Relaxed structures from a DFT study of the reaction N-H* + HfCl4 → N-HfCl3* + HCl (first ligand exchange) on amorphous Si3N4 with 4.3 NH2 and 4.3 NH per nm²

They can include metastable forms and reference structures, such as a clean host or a free molecule. Learned potentials proposed many of the starting structures, and made any amorphous part.

A slab (H28N46Si31), relaxed in r2SCAN+rVV10 with the first 39 atoms held:
105
Lattice="10.7284 0 0 0.5929 10.8538 0 0 0 25" pbc="T T F"
H 2.188 4.547 6
H 5.754 2.33 6.18
H 10.494 4.261 6.169
H 3.997 7.335 6.398
H 6.981 8.052 6.418
H 3.483 2.948 6.589
H 6.258 10.457 6.727
H 5.228 4.859 6.786
Si 1.007 4.577 6.898
H 1.956 8.568 7.009
H 10.335 1.802 7.179
N 3.734 6.919 7.282
Si 5.192 1.868 7.478
N 3.711 2.662 7.536
N 8.811 6.255 7.483
H 2.967 10.382 7.474
N 5.474 0.144 7.553
H 8.732 0.884 7.606
H 11.187 8.916 7.608
N 0.959 6.191 7.706
Si 7.428 7.49 7.714
N 8.138 0.096 7.828
Si 4.791 5.75 7.882
Si 2.231 7.385 7.867
N 10.335 8.554 8.019
N 1.193 3.546 8.275
Si 10.277 6.88 8.401
N 3.258 10.443 8.433
Si 10.619 2.415 8.501
N 6.178 6.616 8.522
Si 6.697 0.455 8.707
N 6.376 2.136 8.839
Si 2.889 3.427 8.774
Si 9.291 9.658 8.783
Si 8.696 4.95 8.914
N 7.897 8.588 8.904
N 9.094 3.269 8.985
N 3.942 4.813 9.137
N 2.371 7.853 9.543
Si 2.26 0.794 9.616
N 0.538 1.137 9.561
Si 3.485 9.261 9.629
Si 7.496 3.029 9.838
N 9.803 5.959 9.788
N 7.274 4.74 9.892
N 3.076 2.261 9.996
N 4.979 8.626 9.999
Si 6.638 8.916 10.039
Si 6.423 6.199 10.216
N 7.101 10.53 10.344
N 9.643 10.519 10.316
Si 3.916 5.099 10.822
N 3.425 10.559 10.807
Si 10.523 0.267 10.897
Si 1.961 7.07 11.101
N 7.039 7.588 11.096
N 5.012 6.284 11.249
N 2.29 5.348 11.266
N 7.788 2.46 11.458
Si 10.04 5.742 11.45
Si 8.422 10.338 11.511
Si 3.652 2.448 11.62
N 4.631 3.793 11.596
Si 4.698 7.945 11.615
N 0.963 9.682 11.612
N 10.531 4.112 11.832
N 11.108 7.056 11.76
N 3.032 7.994 12.142
N 4.74 1.269 12.238
N 10.479 1.355 12.269
Si 9.435 2.774 12.275
Si 4.377 10.706 12.261
Si 1.469 4.262 12.397
Si 10.634 8.577 12.424
N 8.956 8.863 12.377
Si 6.448 1.776 12.541
H 5.078 4.027 12.475
N 8.728 6.023 12.513
Si 7.918 7.506 12.541
N 2.223 2.694 12.58
N 5.263 9.278 12.585
Si 2.144 9.368 12.838
N 7.383 0.391 12.898
Si 1.269 1.397 13.224
H 8.585 5.321 13.231
N 2.944 10.831 13.316
H 5.758 9.119 13.455
H 7.846 10.672 13.719
N 6.192 2.854 13.842
N 9.004 3.199 13.908
N 0.858 8.814 13.877
N 1.617 4.978 13.955
N 7.027 7.63 14.031
H 1.301 5.93 14.066
H 6.903 3.478 14.189
H 6.373 6.883 14.234
H 8.557 2.441 14.414
H 5.354 2.803 14.395
H 9.85 3.426 14.422
H 0.964 8.148 14.627
H 1.361 4.406 14.748
N 0.783 1.825 14.833
H 7.613 7.77 14.845
H 10.733 1.271 15.169
H 1.54 1.718 15.497

A slab (Cl4H28HfN46Si31), relaxed in r2SCAN+rVV10 with the first 39 atoms held:
110
Lattice="10.7284 0 0 0.5929 10.8538 0 0 0 25" pbc="T T F"
H 2.188 4.547 6
H 5.754 2.33 6.18
H 10.494 4.261 6.169
H 3.997 7.335 6.398
H 6.981 8.052 6.418
H 3.483 2.948 6.589
H 6.258 10.457 6.727
H 5.228 4.859 6.786
Si 1.007 4.577 6.898
H 1.956 8.568 7.009
H 10.335 1.802 7.179
N 3.734 6.919 7.282
Si 5.192 1.868 7.478
N 3.711 2.662 7.536
N 8.811 6.255 7.483
H 2.967 10.382 7.474
N 5.474 0.144 7.553
H 8.732 0.884 7.606
H 11.187 8.916 7.608
N 0.959 6.191 7.706
Si 7.428 7.49 7.714
N 8.138 0.096 7.828
Si 4.791 5.75 7.882
Si 2.231 7.385 7.867
N 10.335 8.554 8.019
N 1.193 3.546 8.275
Si 10.277 6.88 8.401
N 3.258 10.443 8.433
Si 10.619 2.415 8.501
N 6.178 6.616 8.522
Si 6.697 0.455 8.707
N 6.376 2.136 8.839
Si 2.889 3.427 8.774
Si 9.291 9.658 8.783
Si 8.696 4.95 8.914
N 7.897 8.588 8.904
N 9.094 3.269 8.985
N 3.942 4.813 9.137
N 2.371 7.853 9.543
Si 2.259 0.801 9.607
N 0.539 1.129 9.551
Si 3.478 9.26 9.638
Si 7.5 3.03 9.834
N 9.797 5.971 9.785
N 7.271 4.737 9.881
N 3.073 2.262 9.997
N 4.979 8.652 10.027
Si 6.648 8.909 10.043
Si 6.429 6.197 10.217
N 7.102 10.53 10.343
N 9.648 10.5 10.318
Si 3.91 5.098 10.826
N 3.402 10.573 10.824
Si 10.529 0.246 10.879
Si 1.952 7.067 11.109
N 7.044 7.582 11.091
N 5.01 6.281 11.23
N 2.282 5.344 11.28
Si 10.012 5.761 11.445
N 7.806 2.469 11.452
Si 8.417 10.341 11.517
Si 3.656 2.45 11.62
N 4.607 3.803 11.618
Si 4.717 7.928 11.626
N 0.989 9.688 11.632
N 10.509 4.125 11.798
N 11.095 7.067 11.771
N 3.042 7.978 12.142
N 4.759 1.276 12.218
N 10.474 1.352 12.237
Si 4.443 10.695 12.203
Si 9.43 2.784 12.268
Si 1.423 4.254 12.384
Si 10.613 8.595 12.433
N 8.933 8.869 12.373
H 5.102 3.998 12.489
N 8.684 6.007 12.49
Si 6.474 1.798 12.554
N 2.195 2.685 12.562
Si 7.892 7.507 12.575
N 5.297 9.266 12.588
N 7.408 0.412 12.898
Si 2.158 9.31 12.874
Si 1.247 1.387 13.145
H 8.64 5.375 13.28
N 2.997 10.822 13.351
H 5.449 9.122 13.58
H 7.83 10.707 13.724
N 6.232 2.956 13.775
N 9.116 3.193 13.921
N 0.822 8.854 13.882
N 1.336 4.786 14.024
H 7.033 3.473 14.109
N 7.083 7.517 14.071
H 1.049 5.742 14.192
H 9.896 3.681 14.352
H 8.755 2.48 14.542
H 5.546 2.767 14.497
H 6.656 6.694 14.466
H 2.143 4.571 14.6
H 0.902 8.258 14.691
H 7.003 8.31 14.687
N 0.93 1.382 14.893
H 0.095 0.842 15.117
H 0.866 2.282 15.359
Cl 3.397 8.644 15.541
Hf 2.873 0.24 15.604
Cl 5.877 10.757 15.557
Cl 3.529 2.598 15.731
Cl 1.862 0.213 17.716

A slab (Cl4H28HfN46Si31), relaxed in r2SCAN+rVV10 with the first 39 atoms held:
110
Lattice="10.7284 0 0 0.5929 10.8538 0 0 0 25" pbc="T T F"
H 2.188 4.547 6
H 5.754 2.33 6.18
H 10.494 4.261 6.169
H 3.997 7.335 6.398
H 6.981 8.052 6.418
H 3.483 2.948 6.589
H 6.258 10.457 6.727
H 5.228 4.859 6.786
Si 1.007 4.577 6.898
H 1.956 8.568 7.009
H 10.335 1.802 7.179
N 3.734 6.919 7.282
Si 5.192 1.868 7.478
N 3.711 2.662 7.536
N 8.811 6.255 7.483
H 2.967 10.382 7.474
N 5.474 0.144 7.553
H 8.732 0.884 7.606
H 11.187 8.916 7.608
N 0.959 6.191 7.706
Si 7.428 7.49 7.714
N 8.138 0.096 7.828
Si 4.791 5.75 7.882
Si 2.231 7.385 7.867
N 10.335 8.554 8.019
N 1.193 3.546 8.275
Si 10.277 6.88 8.401
N 3.258 10.443 8.433
Si 10.619 2.415 8.501
N 6.178 6.616 8.522
Si 6.697 0.455 8.707
N 6.376 2.136 8.839
Si 2.889 3.427 8.774
Si 9.291 9.658 8.783
Si 8.696 4.95 8.914
N 7.897 8.588 8.904
N 9.094 3.269 8.985
N 3.942 4.813 9.137
N 2.371 7.853 9.543
Si 2.265 0.792 9.615
N 0.546 1.146 9.56
Si 3.491 9.261 9.632
Si 7.493 3.032 9.841
N 9.806 5.959 9.79
N 7.274 4.744 9.888
N 3.082 2.259 9.991
N 4.982 8.623 9.998
Si 6.64 8.921 10.045
Si 6.431 6.208 10.222
N 7.103 10.535 10.344
N 9.643 10.535 10.307
Si 3.94 5.092 10.823
N 3.435 10.562 10.807
Si 10.528 0.266 10.885
Si 1.963 7.081 11.103
N 7.03 7.6 11.11
N 5.014 6.285 11.249
N 2.31 5.345 11.298
N 7.781 2.466 11.463
Si 10.007 5.765 11.455
Si 8.427 10.34 11.511
Si 3.678 2.439 11.604
N 4.647 3.787 11.591
Si 4.713 7.947 11.623
N 0.979 9.671 11.565
N 0.385 7.045 11.777
N 10.5 4.123 11.858
N 3.036 7.992 12.135
N 4.744 1.263 12.242
N 10.486 1.355 12.263
Si 9.407 2.748 12.296
Si 1.44 4.207 12.273
N 8.974 8.864 12.341
Si 4.379 10.703 12.272
Si 10.642 8.589 12.406
H 5.124 3.986 12.469
N 8.679 6.014 12.491
Si 6.453 1.763 12.561
N 2.23 2.702 12.552
Si 7.912 7.529 12.57
N 5.253 9.279 12.596
Si 2.146 9.367 12.821
N 7.384 0.377 12.898
Si 1.267 1.398 13.229
H 8.631 5.403 13.298
N 2.926 10.838 13.306
H 5.776 9.109 13.453
N 6.177 2.885 13.823
H 8.03 10.737 13.781
N 8.99 3.145 13.929
N 0.878 8.779 13.864
N 1.423 4.866 14.016
N 7.073 7.707 14.053
H 6.941 3.428 14.198
H 2.259 5.376 14.326
H 0.652 5.507 14.251
H 6.528 6.936 14.417
H 8.585 2.382 14.46
H 5.464 2.672 14.504
H 9.766 3.498 14.474
H 1.307 4.045 14.633
N 0.848 1.911 14.828
H 7.627 8.11 14.805
H 10.722 1.503 15.192
H 1.568 1.648 15.496
Cl 9.976 6.431 15.846
Hf 0.595 8.474 15.789
Cl 9.212 9.729 15.916
Cl 2.593 7.069 16.041
Cl 1.664 10.158 17.086

A slab (Cl4H28HfN46Si31), relaxed in r2SCAN+rVV10 with the first 39 atoms held:
110
Lattice="10.7284 0 0 0.5929 10.8538 0 0 0 25" pbc="T T F"
H 2.188 4.547 6
H 5.754 2.33 6.18
H 10.494 4.261 6.169
H 3.997 7.335 6.398
H 6.981 8.052 6.418
H 3.483 2.948 6.589
H 6.258 10.457 6.727
H 5.228 4.859 6.786
Si 1.007 4.577 6.898
H 1.956 8.568 7.009
H 10.335 1.802 7.179
N 3.734 6.919 7.282
Si 5.192 1.868 7.478
N 3.711 2.662 7.536
N 8.811 6.255 7.483
H 2.967 10.382 7.474
N 5.474 0.144 7.553
H 8.732 0.884 7.606
H 11.187 8.916 7.608
N 0.959 6.191 7.706
Si 7.428 7.49 7.714
N 8.138 0.096 7.828
Si 4.791 5.75 7.882
Si 2.231 7.385 7.867
N 10.335 8.554 8.019
N 1.193 3.546 8.275
Si 10.277 6.88 8.401
N 3.258 10.443 8.433
Si 10.619 2.415 8.501
N 6.178 6.616 8.522
Si 6.697 0.455 8.707
N 6.376 2.136 8.839
Si 2.889 3.427 8.774
Si 9.291 9.658 8.783
Si 8.696 4.95 8.914
N 7.897 8.588 8.904
N 9.094 3.269 8.985
N 3.942 4.813 9.137
N 2.371 7.853 9.543
Si 2.264 0.791 9.617
N 0.54 1.133 9.552
Si 3.499 9.252 9.617
Si 7.497 3.034 9.841
N 9.798 5.976 9.792
N 7.275 4.745 9.886
N 3.056 2.27 10.016
N 4.987 8.614 9.988
Si 6.642 8.918 10.04
Si 6.429 6.203 10.22
N 7.096 10.534 10.334
N 9.64 10.522 10.309
Si 3.916 5.089 10.83
N 3.446 10.544 10.791
Si 10.513 0.282 10.88
Si 1.972 7.051 11.103
N 7.028 7.6 11.12
N 5.015 6.275 11.241
N 2.292 5.331 11.305
N 7.791 2.497 11.469
Si 10.021 5.761 11.453
Si 8.412 10.336 11.505
Si 3.633 2.455 11.647
N 4.614 3.795 11.625
Si 4.733 7.936 11.611
N 0.97 9.703 11.604
N 10.504 4.13 11.82
N 0.392 7.062 11.785
N 3.049 7.979 12.125
N 4.745 1.284 12.225
Si 4.419 10.709 12.233
N 10.476 1.362 12.257
Si 9.428 2.783 12.289
Si 1.413 4.25 12.423
Si 10.644 8.597 12.396
N 8.981 8.872 12.355
Si 6.451 1.785 12.542
H 5.088 4.008 12.5
N 8.708 6.034 12.513
N 2.202 2.7 12.639
Si 7.922 7.535 12.577
N 5.269 9.276 12.576
Si 2.207 9.373 12.763
N 7.314 0.358 12.854
Si 1.265 1.342 13.209
N 2.968 10.841 13.245
H 8.595 5.367 13.266
H 5.771 9.13 13.446
H 7.556 0.012 13.774
N 6.219 2.891 13.827
N 9.091 3.172 13.945
N 0.924 8.805 13.892
N 1.257 4.808 14.049
N 7.106 7.714 14.075
H 7.023 3.387 14.187
H 0.729 5.648 14.243
H 1.155 7.918 14.339
H 9.856 3.673 14.389
H 6.578 6.953 14.478
H 8.76 2.427 14.55
H 5.562 2.639 14.55
H 2.065 4.773 14.655
H 7.609 8.21 14.801
N 0.788 1.222 14.914
H 10.766 1.835 15.217
H 1.592 1.426 15.508
Cl 9.282 10.726 15.618
Cl 3.139 9.266 16.035
Hf 0.821 9.902 15.998
Cl 10.737 7.813 16.774
Cl 0.441 0.309 17.975

A slab (Cl4H28HfN46Si31), relaxed in r2SCAN+rVV10 with the first 39 atoms held:
110
Lattice="10.7284 0 0 0.5929 10.8538 0 0 0 25" pbc="T T F"
H 2.188 4.547 6
H 5.754 2.33 6.18
H 10.494 4.26 6.169
H 3.997 7.335 6.398
H 6.981 8.052 6.418
H 3.483 2.948 6.589
H 6.258 10.457 6.727
H 5.228 4.858 6.786
Si 1.007 4.578 6.898
H 1.956 8.568 7.009
H 10.335 1.802 7.178
N 3.734 6.919 7.282
Si 5.192 1.868 7.478
N 3.711 2.662 7.536
N 8.811 6.255 7.483
H 2.967 10.382 7.474
N 5.474 0.144 7.553
H 8.732 0.884 7.606
H 11.187 8.916 7.608
N 0.959 6.191 7.706
Si 7.428 7.49 7.714
N 8.138 0.096 7.828
Si 4.791 5.75 7.882
Si 2.231 7.385 7.867
N 10.335 8.554 8.019
N 1.193 3.546 8.276
Si 10.277 6.88 8.401
N 3.258 10.443 8.433
Si 10.619 2.415 8.501
N 6.178 6.616 8.522
Si 6.696 0.455 8.708
N 6.376 2.136 8.84
Si 2.89 3.427 8.774
Si 9.291 9.658 8.783
Si 8.696 4.95 8.914
N 7.897 8.588 8.904
N 9.094 3.269 8.985
N 3.942 4.813 9.137
N 2.371 7.853 9.543
Si 2.264 0.792 9.617
N 0.54 1.134 9.552
Si 3.499 9.252 9.616
Si 7.497 3.034 9.841
N 9.798 5.975 9.792
N 7.274 4.745 9.885
N 3.054 2.271 10.017
N 4.988 8.613 9.988
Si 6.642 8.917 10.04
Si 6.43 6.203 10.22
N 7.097 10.534 10.335
N 9.64 10.521 10.309
Si 3.917 5.09 10.83
N 3.445 10.544 10.791
Si 10.513 0.281 10.879
Si 1.972 7.051 11.103
N 7.03 7.599 11.119
N 5.015 6.276 11.241
N 2.292 5.331 11.304
N 7.791 2.497 11.468
Si 10.021 5.761 11.453
Si 8.412 10.335 11.505
Si 3.634 2.456 11.646
N 4.615 3.795 11.624
Si 4.731 7.936 11.612
N 0.971 9.702 11.605
N 10.504 4.13 11.823
N 0.391 7.062 11.784
N 3.048 7.979 12.126
N 4.746 1.284 12.225
Si 4.419 10.709 12.233
N 10.478 1.362 12.256
Si 9.429 2.782 12.289
Si 1.414 4.251 12.424
Si 10.643 8.597 12.396
N 8.98 8.872 12.357
Si 6.452 1.785 12.542
H 5.09 4.008 12.499
N 8.707 6.033 12.513
N 2.203 2.701 12.638
Si 7.922 7.534 12.577
N 5.27 9.276 12.575
Si 2.206 9.373 12.765
N 7.315 0.359 12.855
Si 1.266 1.343 13.207
N 2.969 10.841 13.245
H 8.598 5.367 13.268
H 5.763 9.128 13.451
H 7.552 0.01 13.775
N 6.219 2.891 13.827
N 9.09 3.164 13.947
N 0.922 8.807 13.893
N 1.258 4.816 14.048
N 7.106 7.711 14.076
H 7.024 3.384 14.189
H 0.72 5.652 14.235
H 1.153 7.921 14.342
H 9.855 3.66 14.397
H 8.758 2.415 14.547
H 5.561 2.638 14.549
H 6.586 6.947 14.482
H 2.069 4.8 14.652
H 7.604 8.216 14.799
N 0.791 1.225 14.911
H 10.769 1.838 15.214
H 1.595 1.432 15.504
Cl 9.281 10.738 15.622
Cl 3.132 9.246 16.028
Hf 0.821 9.912 15.997
Cl 10.715 7.841 16.792
Cl 0.451 0.344 17.957

A slab (Cl3H27HfN46Si31), relaxed in r2SCAN+rVV10 with the first 39 atoms held:
108
Lattice="10.7284 0 0 0.5929 10.8538 0 0 0 25" pbc="T T F"
H 2.188 4.547 6
H 5.754 2.33 6.18
H 10.494 4.261 6.169
H 3.997 7.335 6.398
H 6.981 8.052 6.418
H 3.483 2.948 6.589
H 6.258 10.457 6.727
H 5.228 4.859 6.786
Si 1.007 4.577 6.898
H 1.956 8.568 7.009
H 10.335 1.802 7.179
N 3.734 6.919 7.282
Si 5.192 1.868 7.478
N 3.711 2.662 7.536
N 8.811 6.255 7.483
H 2.967 10.382 7.474
N 5.474 0.144 7.553
H 8.732 0.884 7.606
H 11.187 8.916 7.608
N 0.959 6.191 7.706
Si 7.428 7.49 7.714
N 8.138 0.096 7.828
Si 4.791 5.75 7.882
Si 2.231 7.385 7.867
N 10.335 8.554 8.019
N 1.193 3.546 8.275
Si 10.277 6.88 8.401
N 3.258 10.443 8.433
Si 10.619 2.415 8.501
N 6.178 6.616 8.522
Si 6.697 0.455 8.707
N 6.376 2.136 8.839
Si 2.889 3.427 8.774
Si 9.291 9.658 8.783
Si 8.696 4.95 8.914
N 7.897 8.588 8.904
N 9.094 3.269 8.985
N 3.942 4.813 9.137
N 2.371 7.853 9.543
Si 2.249 0.793 9.614
N 0.524 1.132 9.567
Si 3.48 9.258 9.631
Si 7.506 3.021 9.843
N 9.802 5.964 9.781
N 7.273 4.734 9.897
N 3.057 2.262 9.995
N 4.976 8.629 10.022
Si 6.629 8.907 10.022
Si 6.41 6.189 10.213
N 9.623 10.523 10.329
N 7.082 10.52 10.352
Si 3.921 5.104 10.831
N 3.417 10.556 10.794
Si 10.514 0.258 10.91
Si 1.981 7.075 11.11
N 7.042 7.58 11.073
N 2.299 5.351 11.276
N 5.012 6.298 11.263
Si 10.077 5.727 11.43
N 7.806 2.428 11.463
Si 8.389 10.306 11.51
Si 3.638 2.449 11.617
N 4.622 3.793 11.599
N 0.965 9.667 11.601
Si 4.713 7.975 11.657
N 10.557 4.095 11.776
N 0.396 7.049 11.759
N 4.742 1.259 12.178
N 3.045 8.01 12.153
Si 4.371 10.693 12.239
N 10.459 1.337 12.295
Si 9.462 2.785 12.277
Si 1.468 4.256 12.406
Si 10.645 8.567 12.428
N 8.961 8.841 12.35
Si 6.421 1.779 12.511
H 5.072 3.991 12.491
N 8.758 5.99 12.487
Si 7.961 7.462 12.467
N 2.22 2.689 12.597
N 5.288 9.289 12.689
Si 2.138 9.371 12.857
N 7.163 0.246 12.953
H 8.63 5.294 13.216
Si 1.272 1.385 13.261
N 2.944 10.829 13.288
H 7.88 0.307 13.676
N 6.261 2.944 13.743
N 9.083 3.295 13.895
H 6.224 6.845 13.941
N 0.847 8.829 13.871
H 7.056 3.528 13.964
N 1.414 4.951 13.974
N 7.015 7.486 13.964
H 1.468 5.955 14.067
H 9.935 3.635 14.341
H 8.677 2.613 14.524
Hf 6.23 9.574 14.526
H 5.704 2.702 14.551
H 1.908 4.486 14.72
H 0.891 8.283 14.717
H 7.589 7.21 14.758
N 0.789 1.76 14.862
H 10.732 1.222 15.206
Cl 4.786 0.715 15.534
H 1.544 1.667 15.533
Cl 8.344 9.593 15.728
Cl 4.762 8.262 15.86

A slab (Cl3H27HfN46Si31), relaxed in r2SCAN+rVV10 with the first 39 atoms held:
108
Lattice="10.7284 0 0 0.5929 10.8538 0 0 0 25" pbc="T T F"
H 2.188 4.547 6
H 5.754 2.33 6.18
H 10.494 4.261 6.169
H 3.997 7.335 6.398
H 6.981 8.052 6.418
H 3.483 2.948 6.589
H 6.258 10.457 6.727
H 5.228 4.859 6.786
Si 1.007 4.577 6.898
H 1.956 8.568 7.009
H 10.335 1.802 7.179
N 3.734 6.919 7.282
Si 5.192 1.868 7.478
N 3.711 2.662 7.536
N 8.811 6.255 7.483
H 2.967 10.382 7.474
N 5.474 0.144 7.553
H 8.732 0.884 7.606
H 11.187 8.916 7.608
N 0.959 6.191 7.706
Si 7.428 7.49 7.714
N 8.138 0.096 7.828
Si 4.791 5.75 7.882
Si 2.231 7.385 7.867
N 10.335 8.554 8.019
N 1.193 3.546 8.275
Si 10.277 6.88 8.401
N 3.258 10.443 8.433
Si 10.619 2.415 8.501
N 6.178 6.616 8.522
Si 6.697 0.455 8.707
N 6.376 2.136 8.839
Si 2.889 3.427 8.774
Si 9.291 9.658 8.783
Si 8.696 4.95 8.914
N 7.897 8.588 8.904
N 9.094 3.269 8.985
N 3.942 4.813 9.137
N 2.371 7.853 9.543
Si 2.261 0.793 9.62
N 0.537 1.128 9.553
Si 3.489 9.26 9.631
Si 7.503 3.027 9.836
N 9.794 5.973 9.778
N 7.276 4.739 9.894
N 3.041 2.28 10.031
N 4.982 8.629 10.002
Si 6.641 8.915 10.042
Si 6.425 6.2 10.216
N 7.107 10.528 10.344
N 9.648 10.511 10.317
Si 3.927 5.095 10.826
N 3.433 10.563 10.808
Si 10.532 0.249 10.888
Si 1.967 7.068 11.102
N 7.037 7.586 11.101
N 5.012 6.287 11.24
N 2.301 5.344 11.278
N 7.819 2.447 11.447
Si 10.03 5.745 11.428
Si 8.428 10.317 11.513
Si 3.69 2.454 11.633
N 4.655 3.799 11.6
Si 4.708 7.943 11.62
N 0.962 9.669 11.613
N 10.523 4.094 11.724
N 0.384 7.041 11.757
N 3.038 7.992 12.135
N 4.763 1.264 12.232
Si 9.452 2.775 12.249
N 10.524 1.365 12.255
Si 4.394 10.706 12.265
Si 1.413 4.274 12.354
Si 10.637 8.56 12.432
N 8.961 8.843 12.376
Si 6.486 1.77 12.545
H 5.106 4.026 12.484
N 8.735 6.014 12.506
Si 7.911 7.495 12.556
N 5.264 9.276 12.593
N 2.28 2.741 12.688
Si 2.145 9.349 12.837
N 7.405 0.374 12.893
Si 1.29 1.367 13.203
H 8.563 5.299 13.202
N 2.935 10.825 13.302
H 5.747 9.11 13.47
H 7.905 10.688 13.741
N 6.287 2.893 13.79
N 9.121 3.262 13.875
N 0.868 8.799 13.876
H 6.969 3.599 14.006
N 1.316 4.774 13.98
N 7.016 7.605 14.028
H 0.941 5.685 14.21
H 9.857 3.801 14.318
H 6.346 6.877 14.255
H 8.614 2.678 14.523
H 5.577 2.776 14.499
H 0.982 8.14 14.633
N 0.956 1.808 14.889
H 7.554 7.823 14.856
H 10.716 2.048 15.069
Hf 2.459 3.62 15.209
Cl 4.311 5.158 15.162
H 1.231 1.06 15.518
Cl 3.914 1.724 15.713
Cl 1.414 4.139 17.23

A slab (Cl3H27HfN46Si31), relaxed in r2SCAN+rVV10 with the first 39 atoms held:
108
Lattice="10.7284 0 0 0.5929 10.8538 0 0 0 25" pbc="T T F"
H 2.188 4.547 6
H 5.754 2.33 6.18
H 10.494 4.261 6.169
H 3.997 7.335 6.398
H 6.981 8.052 6.418
H 3.483 2.948 6.589
H 6.258 10.457 6.727
H 5.228 4.859 6.786
Si 1.007 4.577 6.898
H 1.956 8.568 7.009
H 10.335 1.802 7.179
N 3.734 6.919 7.282
Si 5.192 1.868 7.478
N 3.711 2.662 7.536
N 8.811 6.255 7.483
H 2.967 10.382 7.474
N 5.474 0.144 7.553
H 8.732 0.884 7.606
H 11.187 8.916 7.608
N 0.959 6.191 7.706
Si 7.428 7.49 7.714
N 8.138 0.096 7.828
Si 4.791 5.75 7.882
Si 2.231 7.385 7.867
N 10.335 8.554 8.019
N 1.193 3.546 8.275
Si 10.277 6.88 8.401
N 3.258 10.443 8.433
Si 10.619 2.415 8.501
N 6.178 6.616 8.522
Si 6.697 0.455 8.707
N 6.376 2.136 8.839
Si 2.889 3.427 8.774
Si 9.291 9.658 8.783
Si 8.696 4.95 8.914
N 7.897 8.588 8.904
N 9.094 3.269 8.985
N 3.942 4.813 9.137
N 2.371 7.853 9.543
Si 2.262 0.793 9.616
N 0.539 1.136 9.564
Si 3.485 9.261 9.632
Si 7.499 3.028 9.837
N 9.799 5.967 9.784
N 7.276 4.74 9.895
N 3.08 2.258 9.992
N 4.98 8.629 10.002
Si 6.64 8.918 10.041
Si 6.424 6.201 10.217
N 7.104 10.531 10.345
N 9.645 10.515 10.317
Si 3.922 5.096 10.825
N 3.424 10.561 10.812
Si 10.526 0.256 10.895
Si 1.962 7.069 11.104
N 7.033 7.591 11.103
N 5.011 6.285 11.246
N 2.296 5.344 11.278
Si 10.03 5.746 11.442
N 7.801 2.451 11.452
Si 8.424 10.335 11.515
Si 3.673 2.443 11.608
N 4.638 3.792 11.592
Si 4.704 7.945 11.618
N 0.963 9.674 11.617
N 10.517 4.105 11.782
N 11.109 7.048 11.766
N 3.035 7.992 12.141
N 4.751 1.266 12.236
N 10.489 1.353 12.271
Si 9.437 2.771 12.266
Si 4.384 10.707 12.267
Si 1.441 4.24 12.355
Si 10.634 8.57 12.436
N 8.957 8.859 12.378
Si 6.461 1.778 12.547
H 5.112 3.996 12.469
N 8.727 6.025 12.51
N 2.227 2.69 12.556
Si 7.912 7.509 12.553
N 5.259 9.277 12.593
Si 2.143 9.356 12.845
N 7.394 0.391 12.902
Si 1.289 1.382 13.187
H 8.542 5.312 13.205
N 2.937 10.829 13.32
H 5.751 9.113 13.466
H 7.871 10.683 13.733
N 6.213 2.912 13.792
N 9.062 3.229 13.892
N 0.863 8.808 13.882
N 1.421 4.814 13.983
N 7.03 7.633 14.038
H 6.962 3.501 14.118
H 1.176 5.797 14.076
H 6.38 6.894 14.28
H 9.751 3.794 14.374
H 8.616 2.584 14.528
H 5.473 2.772 14.467
H 0.963 8.172 14.66
N 0.899 1.816 14.872
H 7.594 7.843 14.851
H 10.626 1.848 15.036
H 1.282 1.093 15.477
Hf 1.89 3.849 15.678
Cl 3.722 2.333 15.971
Cl 2.948 5.703 16.694
Cl 10.693 3.869 17.055
